Relaxed point defects in Hf4N5 (I4/m)

Each is one defect in a periodic cell, named by the atoms that it adds and removes. Nearby atoms may have rearranged, and its site needn't be the most stable one. Unless it was free, the lattice is the bulk crystal's, which may come from another functional.

Ag in place of one Hf atom (AgHf31N40), relaxed in LDA:
72
Lattice="-7.047 7.047 0 7.047 0 8.7429 14.094 14.094 17.4859" pbc="T T T"
Hf -2.799 5.564 2.175
N 0.787 2.297 2.345
N 2.767 1.293 4.377
N 1.295 4.324 4.383
Hf -0.73 5.002 4.375
Hf -2.064 7.784 4.364
N 0.787 9.344 6.398
N 3.531 3.532 6.544
N 4.843 0.766 6.564
Hf 1.469 4.256 6.562
Hf 4.248 5.564 6.568
N 2.215 6.301 6.573
Hf -1.424 9.835 6.594
N 5.65 2.826 8.743
Hf 6.337 4.965 8.743
N 4.314 5.723 8.743
Hf 1.941 6.354 8.743
Hf 5.018 7.737 8.743
N 2.919 8.261 8.743
Ag 0.697 8.908 8.743
N 1.311 11.525 8.743
Hf 8.521 4.252 10.895
N 6.282 4.824 10.931
N 4.791 7.807 10.937
Hf 2.737 8.529 10.852
N 7.835 9.287 10.912
Hf 5.529 9.834 10.932
N 3.514 10.573 10.893
Hf 4.257 12.635 10.926
N 2.241 13.358 10.936
Hf 9.107 6.319 13.102
N 7.039 7.045 13.1
N 9.814 8.34 13.109
Hf 7.77 9.073 13.082
N 5.752 9.8 13.092
N 8.342 11.371 13.103
Hf 6.317 12.049 13.111
N 4.274 12.8 13.116
N 7.039 14.092 13.129
Hf 4.983 14.831 13.122
N 11.838 7.807 15.292
N 10.561 10.573 15.336
Hf 8.521 11.299 15.334
N 6.282 11.871 15.298
Hf 11.304 12.635 15.303
N 9.288 13.358 15.293
N 7.835 16.334 15.317
Hf 5.529 16.881 15.297
Hf 9.784 8.529 15.377
N 12.803 9.775 17.486
Hf 13.32 11.96 17.486
N 11.312 12.813 17.486
Hf 9.148 13.408 17.486
N 14.017 13.862 17.486
N 7.057 14.125 17.486
Hf 12.162 14.812 17.486
N 9.815 15.436 17.486
Hf 7.777 16.123 17.486
N 8.345 18.37 17.486
Hf 12.67 16.882 19.635
Hf 15.563 11.303 19.667
N 13.316 11.839 19.683
N 11.89 14.86 19.665
Hf 9.874 15.601 19.664
N 10.578 17.626 19.685
N 9.262 20.395 19.656
Hf 16.154 13.366 21.87
Hf 14.817 16.12 21.89
N 12.799 16.847 21.88
N 11.321 19.847 21.856
N 13.316 18.886 24.032
Hf 16.921 15.601 24.05

Ag in place of one N atom (AgHf32N39), relaxed in LDA:
72
Lattice="-7.047 7.047 0 7.047 0 8.7429 14.094 14.094 17.4859" pbc="T T T"
N 0.742 2.241 2.167
Hf -2.785 5.576 2.191
N 2.752 1.324 4.365
N 1.286 4.294 4.395
Hf -0.761 5.015 4.383
N -0.028 7.062 4.381
Hf -2.075 7.789 4.374
N 4.799 0.755 6.559
N 3.512 3.533 6.559
Hf 1.466 4.264 6.557
Hf 4.262 5.576 6.552
N 2.208 6.309 6.558
N 0.742 9.288 6.576
Hf -1.5 9.849 6.557
N 5.76 2.778 8.743
Hf 6.296 5.009 8.743
N 4.285 5.724 8.743
Hf 2.11 6.272 8.743
N 7.029 7.055 8.743
Hf 5.015 7.77 8.743
N 2.768 8.323 8.743
Hf 0.64 8.925 8.743
Ag 2.759 10.806 8.743
N 6.304 4.827 10.936
N 4.81 7.805 10.925
Hf 2.77 8.517 10.941
N 7.766 9.274 10.935
Hf 5.579 9.843 10.935
N 2.192 13.355 10.923
N 3.504 10.574 10.951
Hf 4.222 12.647 10.951
Hf 8.451 4.278 11.07
Hf 9.081 6.346 13.146
N 9.799 8.371 13.121
Hf 7.736 9.08 13.095
N 5.717 9.828 13.119
N 8.333 11.341 13.091
Hf 6.286 12.062 13.103
N 4.243 12.803 13.105
Hf 4.972 14.836 13.112
Hf 8.451 11.325 15.159
N 11.857 7.805 15.304
Hf 9.817 8.517 15.288
N 10.551 10.574 15.278
N 6.304 11.874 15.293
Hf 11.269 12.647 15.278
N 9.239 13.355 15.305
N 7.766 16.321 15.294
Hf 5.579 16.89 15.293
N 12.752 9.834 17.486
Hf 13.362 12.049 17.486
N 11.331 12.805 17.486
Hf 9.032 13.465 17.486
N 14.068 14.068 17.486
Hf 11.959 14.825 17.486
N 9.803 15.411 17.486
Hf 7.752 16.187 17.486
N 8.342 18.369 17.486
Hf 15.56 11.311 19.672
N 13.318 11.882 19.66
N 11.846 14.849 19.67
Hf 9.815 15.591 19.685
Hf 12.594 16.896 19.672
N 10.559 17.627 19.67
N 9.255 20.403 19.671
Hf 16.128 13.393 21.826
N 14.066 14.109 21.848
Hf 14.783 16.127 21.876
N 12.764 16.875 21.853
N 11.29 19.85 21.867
Hf 16.862 15.591 24.03
N 13.318 18.929 24.054
